Relaxed crystal structures

Ca2Hg (Pnma), relaxed in r2SCAN:
{"group": "Pnma", "cell": {"a": 7.716, "b": 4.921, "c": 9.865}, "sites": [["Ca", "4c", 0.5264, 0.25, 0.6763], ["Ca", "4c", 0.6507, 0.25, 0.0697], ["Hg", "4c", 0.2459, 0.25, 0.118]]}

Ba2CaHg (P4/mmm), relaxed in r2SCAN:
{"group": "P4/mmm", "cell": {"a": 4.186, "c": 10.32}, "sites": [["Hg", "1a", 0, 0, 0], ["Ba", "2h", 0.5, 0.5, 0.1915], ["Ca", "1b", 0, 0, 0.5]]}

CaHg (Pm-3m), relaxed in PBEsol:
{"group": "Pm-3m", "cell": {"a": 3.719}, "sites": [["Ca", "1a", 0, 0, 0], ["Hg", "1b", 0.5, 0.5, 0.5]]}

SrCaHg2 (Fm-3m), relaxed in r2SCAN:
{"group": "Fm-3m", "cell": {"a": 7.736}, "sites": [["Ca", "4a", 0, 0, 0], ["Sr", "4b", 0.5, 0.5, 0.5], ["Hg", "8c", 0.25, 0.25, 0.25]]}
